Relaxed structures from a DFT study of O on C's site at the C core of the basal 90° Shockley partial in SiC (P63mc)

They can include metastable forms and reference structures, such as a clean host or a free molecule. Learned potentials proposed many of the starting structures, and made any amorphous part.

The defect in the dipole's cell (C447OSi448), relaxed in r2SCAN:
896
Lattice="19.5527 -20.1928 -1.5565 17.7566 20.1928 1.5522 0 0 12.3107" pbc="T T T"
Si 8.986 -2.38 -0.178
C 17.578 -17.965 -0.024
Si 19.369 -17.341 -0.023
C 19.454 -15.448 -0.021
Si 15.938 -14.796 -0.017
Si 21.242 -14.822 -0.023
C 15.97 -12.906 -0.014
C 21.283 -12.919 -0.019
Si 14.206 -12.277 -0.012
Si 19.512 -12.287 -0.016
Si 24.853 -12.311 -0.022
C 14.206 -10.404 -0.01
C 19.522 -10.395 -0.012
C 24.867 -10.399 -0.015
Si 12.431 -9.794 -0.01
Si 17.744 -9.766 -0.009
Si 23.085 -9.755 -0.013
Si 28.433 -9.764 -0.015
C 12.416 -7.922 -0.012
C 17.723 -7.874 -0.005
C 23.078 -7.844 -0.008
C 28.444 -7.834 -0.009
Si 8.883 -7.339 -0.022
Si 14.175 -7.286 -0.005
Si 19.492 -7.241 -0.006
Si 24.86 -7.198 -0.008
Si 30.237 -7.208 -0.018
C 8.89 -5.481 -0.041
C 14.134 -5.409 0.002
C 19.438 -5.351 -0.002
C 24.831 -5.286 -0.002
C 30.263 -5.29 -0.023
Si 10.653 -4.889 -0.007
Si 5.42 -4.789 -0.023
Si 15.877 -4.749 0.003
Si 21.203 -4.705 -0.005
Si 32.085 -4.691 -0.015
Si 26.621 -4.619 0.031
C 10.658 -3.064 0.007
C 5.51 -2.906 -0.023
C 15.771 -2.858 0.013
C 21.086 -2.81 -0.006
C 32.166 -2.785 -0.023
Si 13.983 -2.254 0.02
Si 3.795 -2.227 -0.013
Si 19.265 -2.197 0.003
Si 24.642 -2.115 0.014
Si 30.377 -2.109 -0.032
C 3.986 -0.333 -0.001
C 19.051 -0.312 0.007
C 36.011 -0.303 -0.018
Si 17.235 0.31 0.025
C 26.565 -2.684 0.091
C 13.744 -0.37 0.052
Si 11.918 0.214 0.114
Si 27.168 0.538 0.371
Si 9.092 0.108 1.262
C 8.137 -2.927 1.441
Si 25.077 0.536 1.406
C 20.23 -17.977 1.518
Si 22.038 -17.359 1.516
C 22.117 -15.463 1.517
C 16.805 -15.433 1.52
Si 18.583 -14.808 1.518
Si 23.917 -14.848 1.513
C 13.325 -12.884 1.527
C 18.623 -12.912 1.522
C 23.952 -12.937 1.518
Si 16.856 -12.282 1.524
Si 22.178 -12.294 1.52
C 11.549 -10.411 1.53
C 16.861 -10.399 1.528
C 22.192 -10.393 1.525
C 27.54 -10.412 1.523
Si 9.773 -9.805 1.528
Si 15.086 -9.779 1.53
Si 20.409 -9.761 1.528
Si 25.762 -9.755 1.524
C 9.768 -7.939 1.518
C 15.066 -7.896 1.533
C 20.393 -7.861 1.532
C 25.764 -7.832 1.53
Si 11.537 -7.333 1.532
Si 16.826 -7.257 1.534
Si 22.169 -7.225 1.531
Si 27.551 -7.189 1.534
C 11.519 -5.476 1.538
C 6.282 -5.423 1.513
C 16.775 -5.372 1.54
C 22.12 -5.33 1.535
C 27.559 -5.269 1.546
Si 8.053 -4.829 1.487
Si 13.248 -4.791 1.541
Si 18.528 -4.726 1.538
Si 23.893 -4.675 1.535
Si 29.387 -4.657 1.531
C 2.902 -2.86 1.525
C 18.411 -2.833 1.542
C 23.776 -2.781 1.538
C 29.456 -2.76 1.53
Si 11.395 -2.317 1.544
Si 6.425 -2.243 1.484
Si 21.938 -2.174 1.537
Si 33.121 -2.174 1.52
C 6.737 -0.396 1.469
C 1.346 -0.313 1.534
C 21.69 -0.291 1.535
C 33.362 -0.281 1.494
Si 3.154 0.307 1.533
Si 19.89 0.329 1.548
Si 35.163 0.336 1.513
Si 29.926 0.394 1.521
C 8.9 2.028 1.467
C 3.348 2.2 1.529
C 19.721 2.221 1.548
Si 10.714 2.705 1.538
Si 5.171 2.806 1.516
Si 21.465 2.867 1.544
Si 31.857 2.893 1.538
C 10.666 4.627 1.54
C 5.243 4.704 1.525
C 16.061 4.709 1.548
C 21.393 4.752 1.548
C 31.92 4.779 1.539
Si 7.053 5.301 1.513
Si 12.453 5.296 1.546
Si 17.833 5.354 1.547
Si 28.424 5.458 1.547
C 7.077 7.224 1.529
C 12.436 7.213 1.545
C 17.796 7.251 1.545
C 23.118 7.286 1.549
C 28.424 7.322 1.544
Si 10.651 7.847 1.541
Si 16.01 7.867 1.545
Si 21.341 7.892 1.546
C 10.657 9.767 1.543
C 16.007 9.763 1.544
C 21.331 9.771 1.544
C 26.644 9.779 1.543
Si 14.23 10.399 1.544
Si 19.56 10.401 1.543
Si 24.869 10.39 1.542
C 14.254 12.307 1.545
C 19.578 12.292 1.541
C 24.869 12.26 1.536
Si 16.044 12.93 1.543
Si 21.354 12.909 1.538
C 16.101 14.824 1.543
C 21.401 14.792 1.536
Si 17.898 15.453 1.541
C 18.011 17.349 1.542
Si 16.261 17.995 1.542
C 13.169 -2.903 1.556
Si 16.607 -2.217 1.552
Si 27.662 -2.093 1.606
C 11.039 -0.451 1.609
C 16.378 -0.333 1.569
Si 14.547 0.278 1.597
C 14.372 2.171 1.563
C 30.081 2.287 1.555
C 24.908 2.388 1.553
Si 16.144 2.817 1.555
Si 26.66 2.992 1.602
C 26.662 4.847 1.574
Si 23.144 5.406 1.553
Si 26.65 7.918 1.55
C 28.156 -0.24 1.736
C 8.896 -5.469 3.038
C 5.541 -2.889 3.039
Si 8.928 -2.407 3.022
Si 24.682 -2.119 3.046
O 8.878 -0.659 3.025
C 24.408 -0.236 3.003
C 30.82 -0.25 3.011
Si 5.875 0.259 3.01
Si 32.564 0.36 3.045
C 6.07 2.152 3.042
Si 7.92 2.714 2.991
C 7.953 4.633 3.038
C 17.573 -17.964 3.055
Si 19.365 -17.339 3.054
C 19.45 -15.446 3.056
Si 15.948 -14.783 3.061
Si 21.239 -14.82 3.054
C 15.977 -12.898 3.064
C 21.281 -12.918 3.058
Si 14.208 -12.279 3.068
Si 19.51 -12.287 3.061
Si 24.854 -12.311 3.055
C 14.208 -10.407 3.069
C 19.521 -10.395 3.066
C 24.868 -10.399 3.062
Si 12.434 -9.799 3.069
Si 17.742 -9.767 3.068
Si 23.085 -9.755 3.064
Si 28.434 -9.762 3.065
C 12.422 -7.932 3.068
C 17.721 -7.875 3.073
C 23.078 -7.844 3.069
C 28.444 -7.832 3.074
Si 8.889 -7.335 3.053
Si 14.177 -7.288 3.071
Si 19.49 -7.241 3.072
Si 24.86 -7.199 3.069
Si 30.237 -7.208 3.075
C 14.138 -5.411 3.076
C 19.436 -5.352 3.076
C 24.833 -5.289 3.071
C 30.265 -5.29 3.082
Si 10.652 -4.861 3.072
Si 5.433 -4.779 3.051
Si 15.877 -4.748 3.08
Si 21.2 -4.707 3.074
Si 32.091 -4.698 3.07
Si 26.623 -4.621 3.076
C 10.643 -2.989 3.099
C 15.77 -2.855 3.089
C 21.079 -2.815 3.075
C 32.185 -2.803 3.072
C 26.572 -2.688 3.078
Si 13.977 -2.253 3.101
Si 3.815 -2.227 3.053
Si 19.262 -2.199 3.081
Si 30.415 -2.113 3.066
C 4.035 -0.334 3.056
C 19.04 -0.315 3.08
C 36.004 -0.301 3.064
Si 0.508 0.324 3.075
Si 17.238 0.309 3.095
Si 22.551 0.361 3.053
C 11.647 2.096 3.102
C 17.064 2.203 3.091
C 22.351 2.248 3.085
C 32.709 2.255 3.07
C 27.524 2.377 3.148
Si 13.44 2.768 3.101
Si 18.82 2.843 3.085
Si 24.068 2.931 3.103
Si 34.484 2.87 3.067
Si 29.275 2.998 3.091
C 13.367 4.669 3.088
C 18.737 4.731 3.085
C 24.028 4.803 3.102
C 29.298 4.851 3.081
Si 9.754 5.268 3.072
Si 15.149 5.329 3.087
Si 20.497 5.376 3.085
Si 25.78 5.446 3.108
Si 31.069 5.435 3.079
C 9.757 7.2 3.079
C 15.118 7.234 3.085
C 20.462 7.266 3.084
C 25.768 7.313 3.093
Si 7.978 7.859 3.071
Si 13.329 7.853 3.084
Si 18.682 7.88 3.083
Si 23.993 7.908 3.087
Si 29.309 7.918 3.083
C 13.331 9.762 3.083
C 18.674 9.769 3.082
C 23.986 9.776 3.081
Si 11.553 10.415 3.082
Si 16.9 10.4 3.082
Si 22.216 10.401 3.081
C 11.571 12.34 3.084
C 16.924 12.299 3.081
C 22.228 12.286 3.077
Si 13.369 12.949 3.082
Si 18.706 12.923 3.08
Si 24.003 12.89 3.073
C 18.763 14.813 3.079
C 13.416 14.85 3.081
Si 20.55 15.44 3.075
Si 15.227 15.467 3.081
C 15.333 17.366 3.079
Si 18.921 17.984 3.081
C 13.671 -0.375 3.152
Si 11.767 0.19 3.196
Si 27.874 0.564 3.442
C 8.09 -2.997 4.544
Si 8.424 0.184 4.47
Si 29.969 0.539 4.469
C 8.803 2.046 4.514
C 20.23 -17.976 4.588
Si 22.036 -17.357 4.587
C 22.117 -15.462 4.589
C 16.802 -15.435 4.598
Si 18.581 -14.808 4.597
Si 23.916 -14.847 4.585
C 13.322 -12.891 4.606
C 18.622 -12.912 4.6
C 23.952 -12.936 4.592
Si 16.856 -12.282 4.604
Si 22.177 -12.293 4.596
C 11.551 -10.412 4.608
C 16.861 -10.398 4.608
C 22.192 -10.393 4.602
C 27.539 -10.411 4.6
Si 9.775 -9.809 4.603
Si 15.086 -9.777 4.608
Si 20.41 -9.76 4.605
Si 25.762 -9.753 4.602
C 9.77 -7.945 4.591
C 15.065 -7.894 4.612
C 20.394 -7.859 4.61
C 25.762 -7.83 4.608
Si 11.538 -7.335 4.603
Si 16.826 -7.257 4.612
Si 22.171 -7.222 4.609
Si 27.546 -7.179 4.613
C 11.524 -5.476 4.607
C 6.27 -5.443 4.59
C 16.775 -5.372 4.618
C 22.127 -5.324 4.611
C 27.536 -5.244 4.625
Si 8.038 -4.867 4.578
Si 13.261 -4.806 4.622
Si 18.528 -4.726 4.616
Si 23.905 -4.668 4.608
Si 29.341 -4.606 4.607
C 2.912 -2.854 4.596
C 13.202 -2.925 4.641
C 18.411 -2.834 4.62
C 23.809 -2.765 4.601
C 29.339 -2.632 4.602
Si 6.404 -2.281 4.588
Si 16.611 -2.219 4.628
Si 21.949 -2.172 4.607
Si 33.131 -2.175 4.602
C 6.652 -0.384 4.613
C 1.382 -0.313 4.612
C 16.395 -0.333 4.633
C 21.689 -0.292 4.584
C 33.362 -0.283 4.599
Si 3.214 0.302 4.617
Si 19.887 0.328 4.608
Si 35.161 0.337 4.604
Si 25.116 0.388 4.602
C 3.371 2.193 4.611
C 14.39 2.174 4.635
C 19.716 2.221 4.623
C 24.955 2.286 4.634
C 30.139 2.39 4.618
Si 10.691 2.674 4.616
Si 5.2 2.783 4.604
Si 16.154 2.821 4.629
Si 21.458 2.866 4.621
Si 31.89 2.936 4.612
C 10.652 4.609 4.62
C 5.254 4.689 4.606
C 16.067 4.711 4.625
C 21.39 4.753 4.624
C 26.66 4.834 4.65
C 31.939 4.808 4.615
Si 7.061 5.292 4.591
Si 12.449 5.289 4.624
Si 17.836 5.356 4.624
Si 23.138 5.419 4.629
Si 28.424 5.447 4.631
C 7.079 7.219 4.606
C 12.433 7.21 4.622
C 17.797 7.252 4.622
C 23.114 7.294 4.625
C 28.425 7.316 4.624
Si 10.651 7.85 4.617
Si 16.012 7.869 4.622
Si 21.339 7.895 4.622
Si 26.65 7.916 4.628
C 10.658 9.769 4.62
C 16.008 9.765 4.62
C 21.331 9.774 4.619
C 26.644 9.777 4.619
Si 14.23 10.402 4.62
Si 19.561 10.403 4.62
Si 24.87 10.392 4.618
C 14.254 12.31 4.621
C 19.581 12.295 4.618
C 24.873 12.265 4.612
Si 16.045 12.931 4.62
Si 21.358 12.913 4.616
C 16.102 14.826 4.619
C 21.41 14.799 4.612
Si 17.899 15.455 4.617
C 18.012 17.352 4.618
Si 16.259 17.996 4.619
Si 11.442 -2.382 4.672
Si 27.38 -2.064 4.673
Si 14.58 0.281 4.652
Si 26.666 2.973 4.676
C 26.892 -0.232 4.799
C 11.03 -0.554 4.899
C 9.511 -0.573 5.669
Si 8.995 -2.4 6.042
C 17.577 -17.965 6.128
Si 19.367 -17.341 6.128
C 19.452 -15.448 6.133
Si 15.938 -14.796 6.138
Si 21.24 -14.821 6.13
C 15.97 -12.906 6.141
C 21.282 -12.918 6.135
Si 14.206 -12.278 6.144
Si 19.511 -12.287 6.139
Si 24.852 -12.308 6.131
C 14.207 -10.405 6.146
C 19.521 -10.395 6.143
C 24.866 -10.397 6.139
Si 12.432 -9.796 6.148
Si 17.744 -9.766 6.146
Si 23.085 -9.754 6.142
Si 28.434 -9.763 6.14
C 12.418 -7.925 6.149
C 23.077 -7.844 6.147
C 28.444 -7.833 6.147
Si 8.888 -7.356 6.129
Si 19.492 -7.24 6.15
Si 24.86 -7.198 6.147
Si 30.237 -7.207 6.138
C 8.9 -5.507 6.11
C 30.263 -5.29 6.133
Si 5.419 -4.802 6.128
Si 32.085 -4.691 6.139
C 5.51 -2.913 6.117
C 21.086 -2.81 6.149
C 32.166 -2.785 6.132
Si 3.804 -2.232 6.143
Si 30.377 -2.109 6.123
C 24.23 -0.26 6.106
C 36.018 -0.303 6.132
C 30.642 -0.217 6.075
Si 0.509 0.324 6.14
Si 22.486 0.352 6.134
Si 32.496 0.37 6.116
C 32.696 2.256 6.148
Si 7.953 2.714 6.106
Si 34.479 2.868 6.147
C 7.959 4.636 6.128
Si 7.978 7.861 6.148
C 17.723 -7.873 6.15
Si 14.176 -7.288 6.154
C 14.139 -5.411 6.163
C 19.438 -5.35 6.153
C 24.831 -5.285 6.153
Si 10.658 -4.901 6.158
Si 15.881 -4.751 6.161
Si 21.203 -4.705 6.15
Si 26.62 -4.618 6.186
C 10.67 -3.072 6.184
C 15.783 -2.86 6.172
C 26.564 -2.684 6.247
Si 14.002 -2.257 6.183
Si 19.265 -2.197 6.157
Si 24.641 -2.115 6.169
C 13.79 -0.371 6.206
C 4.074 -0.341 6.185
C 19.05 -0.312 6.16
Si 5.946 0.247 6.224
Si 17.234 0.31 6.176
C 6.1 2.141 6.161
C 11.689 2.114 6.163
C 17.062 2.203 6.172
C 22.342 2.247 6.156
C 27.512 2.354 6.227
Si 13.464 2.79 6.168
Si 18.82 2.841 6.165
Si 24.062 2.935 6.157
Si 29.266 2.946 6.173
C 13.38 4.684 6.164
C 18.737 4.729 6.163
C 24.025 4.805 6.16
C 29.291 4.819 6.167
Si 9.759 5.278 6.152
Si 15.157 5.336 6.163
Si 20.497 5.375 6.163
Si 25.78 5.444 6.182
Si 31.062 5.423 6.157
C 9.758 7.206 6.156
C 15.122 7.238 6.161
C 20.462 7.265 6.161
C 25.768 7.312 6.169
Si 13.333 7.857 6.159
Si 18.682 7.88 6.161
Si 23.993 7.907 6.164
Si 29.31 7.918 6.161
C 13.334 9.763 6.159
C 18.674 9.768 6.159
C 23.985 9.775 6.157
Si 11.556 10.412 6.159
Si 16.9 10.4 6.159
Si 22.214 10.397 6.158
C 11.577 12.33 6.162
C 16.924 12.3 6.158
C 22.224 12.28 6.154
Si 13.372 12.947 6.162
Si 18.706 12.924 6.156
Si 23.997 12.878 6.15
C 13.422 14.847 6.163
C 18.765 14.815 6.154
Si 20.553 15.441 6.15
Si 15.23 15.466 6.159
C 15.339 17.364 6.159
Si 18.928 17.985 6.154
Si 12 0.222 6.267
Si 27.167 0.537 6.527
Si 9.436 0.201 7.434
Si 8.034 -4.885 7.631
C 8.075 -3.04 7.552
C 33.361 -0.282 7.645
Si 25.076 0.536 7.561
C 8.97 2.093 7.59
C 20.225 -17.978 7.667
Si 22.031 -17.357 7.665
C 22.115 -15.461 7.668
C 16.805 -15.433 7.675
Si 18.583 -14.808 7.673
Si 23.915 -14.844 7.663
C 13.325 -12.884 7.683
C 18.623 -12.912 7.677
C 23.952 -12.934 7.67
Si 16.857 -12.283 7.679
Si 22.177 -12.292 7.674
C 11.55 -10.414 7.687
C 16.861 -10.399 7.683
C 22.191 -10.392 7.68
C 27.54 -10.411 7.678
Si 9.774 -9.809 7.684
Si 15.086 -9.779 7.686
Si 20.409 -9.761 7.683
Si 25.761 -9.755 7.679
C 9.768 -7.945 7.676
C 15.067 -7.897 7.69
C 20.393 -7.861 7.688
C 25.764 -7.832 7.685
Si 11.535 -7.332 7.693
Si 16.828 -7.258 7.691
Si 22.169 -7.225 7.687
Si 27.551 -7.189 7.69
C 6.26 -5.454 7.668
C 11.518 -5.473 7.704
C 16.777 -5.373 7.698
C 22.12 -5.33 7.69
C 27.559 -5.268 7.702
Si 13.25 -4.792 7.701
Si 18.53 -4.726 7.695
Si 23.893 -4.675 7.691
Si 29.387 -4.657 7.686
C 2.896 -2.866 7.674
C 13.179 -2.902 7.72
C 18.416 -2.833 7.699
C 23.775 -2.781 7.693
C 29.456 -2.76 7.685
Si 6.38 -2.355 7.672
Si 11.411 -2.315 7.717
Si 16.615 -2.218 7.711
Si 21.938 -2.174 7.693
Si 33.121 -2.174 7.674
C 1.347 -0.315 7.678
C 16.392 -0.332 7.728
C 21.688 -0.292 7.69
Si 3.154 0.306 7.683
Si 19.888 0.329 7.703
Si 35.162 0.336 7.662
Si 29.926 0.394 7.676
C 3.35 2.198 7.68
C 14.379 2.176 7.722
C 19.72 2.221 7.704
C 30.081 2.287 7.711
C 24.908 2.388 7.709
Si 5.177 2.8 7.676
Si 10.754 2.757 7.69
Si 16.15 2.821 7.712
Si 21.464 2.866 7.699
Si 31.856 2.893 7.693
C 5.245 4.7 7.678
C 10.687 4.658 7.696
C 16.065 4.712 7.704
C 21.393 4.752 7.703
C 26.662 4.847 7.729
C 31.92 4.778 7.694
Si 7.054 5.305 7.665
Si 12.468 5.314 7.703
Si 17.835 5.356 7.702
Si 23.144 5.406 7.708
Si 28.424 5.457 7.703
C 7.077 7.227 7.682
C 12.443 7.224 7.7
C 17.797 7.252 7.7
C 23.118 7.286 7.704
C 28.425 7.322 7.699
Si 10.654 7.851 7.697
Si 16.012 7.87 7.7
Si 21.341 7.891 7.7
Si 26.65 7.917 7.705
C 10.658 9.77 7.698
C 16.008 9.765 7.699
C 21.331 9.77 7.696
C 26.644 9.778 7.697
Si 14.23 10.401 7.699
Si 19.56 10.4 7.697
Si 24.868 10.387 7.696
C 14.255 12.308 7.7
C 19.577 12.291 7.695
C 24.869 12.256 7.689
Si 16.044 12.93 7.698
Si 21.353 12.906 7.693
C 16.102 14.825 7.697
C 21.399 14.789 7.689
Si 17.899 15.453 7.694
C 18.014 17.349 7.692
Si 16.263 17.995 7.693
Si 27.662 -2.093 7.762
C 11.183 -0.424 7.801
Si 14.572 0.283 7.76
Si 26.66 2.992 7.758
C 6.756 -0.52 7.87
C 28.155 -0.24 7.891
C 8.272 -0.534 8.643
Si 8.809 -2.36 9.091
Si 7.934 2.72 9.136
C 17.573 -17.965 9.21
Si 19.364 -17.341 9.209
C 19.451 -15.448 9.211
Si 15.949 -14.783 9.216
Si 21.239 -14.82 9.209
C 15.977 -12.899 9.22
C 21.282 -12.918 9.213
Si 14.208 -12.28 9.223
Si 19.511 -12.287 9.217
Si 24.854 -12.312 9.21
C 14.208 -10.407 9.225
C 19.521 -10.395 9.222
C 24.868 -10.399 9.217
Si 12.434 -9.799 9.225
Si 17.743 -9.768 9.224
Si 23.085 -9.756 9.22
Si 28.433 -9.763 9.22
C 12.422 -7.932 9.225
C 17.722 -7.875 9.229
C 23.078 -7.844 9.224
C 28.444 -7.833 9.229
Si 8.885 -7.341 9.21
Si 14.177 -7.287 9.228
Si 19.491 -7.241 9.228
Si 24.86 -7.199 9.224
Si 30.237 -7.208 9.23
C 8.883 -5.483 9.192
C 14.139 -5.41 9.234
C 19.437 -5.352 9.233
C 24.833 -5.289 9.226
C 30.265 -5.29 9.237
Si 5.412 -4.814 9.215
Si 10.623 -4.837 9.222
Si 15.879 -4.748 9.237
Si 21.201 -4.707 9.23
Si 32.092 -4.698 9.225
Si 26.623 -4.621 9.231
C 5.496 -2.937 9.212
C 10.576 -2.944 9.235
C 15.775 -2.855 9.247
C 21.081 -2.815 9.232
C 32.186 -2.803 9.227
C 26.572 -2.688 9.234
Si 3.785 -2.242 9.214
Si 19.264 -2.199 9.239
Si 24.682 -2.119 9.202
Si 30.415 -2.113 9.221
C 3.961 -0.345 9.224
C 19.041 -0.315 9.238
C 35.996 -0.302 9.212
C 24.407 -0.236 9.159
C 30.821 -0.25 9.165
Si 5.753 0.246 9.247
Si 0.494 0.323 9.22
Si 22.55 0.361 9.209
Si 32.565 0.359 9.199
C 6.059 2.138 9.196
C 17.064 2.204 9.25
C 22.35 2.248 9.24
C 32.709 2.254 9.225
Si 18.82 2.844 9.242
Si 34.484 2.869 9.221
Si 29.275 2.998 9.246
C 7.95 4.641 9.185
C 13.374 4.679 9.245
C 18.737 4.731 9.241
C 29.298 4.85 9.237
Si 9.755 5.276 9.228
Si 15.154 5.334 9.244
Si 20.497 5.376 9.241
Si 31.069 5.434 9.234
C 9.757 7.205 9.234
C 15.121 7.238 9.24
C 20.462 7.265 9.239
C 25.769 7.313 9.248
Si 7.977 7.86 9.227
Si 13.331 7.858 9.241
Si 18.682 7.88 9.239
Si 23.993 7.906 9.242
Si 29.31 7.916 9.239
C 13.332 9.765 9.239
C 18.673 9.767 9.237
C 23.984 9.774 9.236
Si 11.553 10.416 9.238
Si 16.899 10.399 9.238
Si 22.212 10.394 9.236
C 11.571 12.341 9.24
C 16.922 12.298 9.236
C 22.219 12.274 9.232
Si 13.369 12.949 9.237
Si 18.703 12.921 9.235
Si 23.992 12.871 9.228
C 13.416 14.85 9.236
C 18.76 14.81 9.233
Si 20.545 15.432 9.229
Si 15.227 15.467 9.235
C 15.333 17.365 9.232
Si 18.917 17.982 9.23
Si 13.986 -2.249 9.262
C 13.705 -0.368 9.321
Si 17.241 0.311 9.257
C 11.659 2.118 9.265
C 27.524 2.377 9.304
Si 13.449 2.78 9.262
Si 24.067 2.931 9.259
C 24.028 4.803 9.258
Si 25.78 5.446 9.264
Si 11.829 0.219 9.386
Si 27.874 0.564 9.598
Si 8.302 0.206 10.452
Si 29.97 0.539 10.624
C 20.227 -17.977 10.746
Si 22.032 -17.356 10.744
C 22.116 -15.461 10.745
Si 23.915 -14.844 10.741
C 23.952 -12.935 10.748
Si 8.019 -4.865 10.723
C 8.048 -3.008 10.675
Si 6.368 -2.287 10.748
C 21.69 -0.292 10.74
C 8.777 2.072 10.672
Si 5.181 2.798 10.749
Si 7.058 5.288 10.746
C 16.803 -15.435 10.754
Si 18.583 -14.81 10.753
C 13.322 -12.891 10.762
C 18.623 -12.913 10.756
Si 16.857 -12.282 10.759
Si 22.177 -12.293 10.752
C 11.549 -10.411 10.763
C 16.861 -10.399 10.763
C 22.191 -10.393 10.758
C 27.539 -10.413 10.756
Si 9.773 -9.805 10.761
Si 15.086 -9.777 10.764
Si 20.41 -9.76 10.761
Si 25.761 -9.755 10.757
C 9.766 -7.939 10.752
C 15.066 -7.894 10.767
C 20.395 -7.859 10.765
C 25.762 -7.831 10.763
Si 11.533 -7.326 10.754
Si 16.827 -7.257 10.768
Si 22.172 -7.222 10.764
Si 27.546 -7.18 10.768
C 6.258 -5.457 10.751
C 11.513 -5.464 10.751
C 16.775 -5.372 10.774
C 22.127 -5.325 10.767
C 27.537 -5.245 10.781
Si 13.252 -4.8 10.772
Si 18.528 -4.726 10.773
Si 23.905 -4.668 10.764
Si 29.341 -4.606 10.763
C 2.896 -2.863 10.758
C 13.182 -2.92 10.784
C 18.412 -2.833 10.778
C 23.81 -2.765 10.757
C 29.339 -2.632 10.758
Si 11.415 -2.363 10.801
Si 16.611 -2.217 10.787
Si 21.95 -2.172 10.763
Si 33.131 -2.175 10.757
Si 27.38 -2.064 10.828
C 6.547 -0.394 10.782
C 1.337 -0.315 10.762
C 16.396 -0.332 10.798
C 33.362 -0.283 10.754
Si 3.142 0.305 10.771
Si 14.581 0.284 10.825
Si 19.888 0.329 10.766
Si 35.16 0.336 10.76
Si 25.116 0.388 10.757
C 3.35 2.196 10.758
C 14.388 2.177 10.798
C 19.716 2.221 10.779
C 24.955 2.286 10.79
C 30.14 2.389 10.774
Si 10.668 2.675 10.773
Si 16.153 2.822 10.789
Si 21.458 2.867 10.777
Si 31.891 2.935 10.768
Si 26.666 2.973 10.831
C 10.647 4.612 10.774
C 5.246 4.699 10.754
C 16.067 4.712 10.782
C 21.39 4.753 10.779
C 26.66 4.834 10.805
C 31.94 4.807 10.77
Si 12.445 5.289 10.779
Si 17.836 5.356 10.78
Si 23.138 5.419 10.785
Si 28.424 5.447 10.786
C 7.079 7.218 10.762
C 12.433 7.21 10.777
C 17.798 7.252 10.778
C 23.114 7.294 10.781
C 28.425 7.315 10.78
Si 10.65 7.849 10.774
Si 16.012 7.869 10.779
Si 21.338 7.893 10.779
Si 26.651 7.916 10.785
C 10.657 9.768 10.776
C 16.008 9.764 10.777
C 21.328 9.77 10.775
C 26.644 9.777 10.777
Si 14.23 10.402 10.777
Si 19.558 10.399 10.776
Si 24.869 10.388 10.774
C 14.254 12.31 10.777
C 19.574 12.289 10.774
C 24.869 12.258 10.768
Si 16.044 12.93 10.775
Si 21.349 12.902 10.771
C 16.1 14.825 10.774
C 21.392 14.782 10.768
Si 17.897 15.452 10.772
C 18.008 17.35 10.77
Si 16.256 17.995 10.772
C 10.992 -0.537 11.011
C 26.892 -0.232 10.954
C 9.438 -0.576 11.656
C 30.643 -0.217 12.231
C 24.231 -0.26 12.262
Si 0.498 0.323 12.303
Si 5.821 0.266 12.328
Si 22.487 0.352 12.289
Si 32.498 0.37 12.273
C 11.662 2.108 12.321
C 6.053 2.158 12.293
C 17.063 2.203 12.329
C 22.342 2.248 12.311
C 32.698 2.255 12.304
Si 7.912 2.695 12.255
Si 13.445 2.783 12.326
Si 18.82 2.841 12.322
Si 24.062 2.936 12.312
Si 29.266 2.946 12.329
Si 34.48 2.866 12.304
C 7.95 4.626 12.289
C 13.371 4.678 12.319
C 18.737 4.729 12.32
C 24.025 4.805 12.316
C 29.291 4.819 12.323
Si 9.75 5.267 12.308
Si 15.151 5.333 12.319
Si 20.497 5.375 12.319
Si 25.78 5.444 12.337
Si 31.062 5.424 12.312
C 9.755 7.2 12.312
C 15.12 7.236 12.317
C 20.462 7.265 12.318
C 25.768 7.311 12.325
Si 7.977 7.858 12.304
Si 13.33 7.852 12.316
Si 18.681 7.879 12.318
Si 23.993 7.907 12.32
Si 29.309 7.919 12.316
C 13.333 9.76 12.315
C 18.673 9.767 12.316
C 23.985 9.775 12.315
Si 11.555 10.41 12.315
Si 16.899 10.399 12.316
Si 22.212 10.395 12.314
C 11.576 12.329 12.318
C 16.922 12.298 12.315
C 22.22 12.274 12.31
Si 13.372 12.947 12.318
Si 18.703 12.921 12.313
Si 23.992 12.872 12.308
C 13.421 14.846 12.319
C 18.759 14.811 12.312
Si 20.545 15.435 12.309
Si 15.23 15.466 12.315
C 15.339 17.364 12.314
Si 18.915 17.982 12.312
C 27.512 2.354 12.382
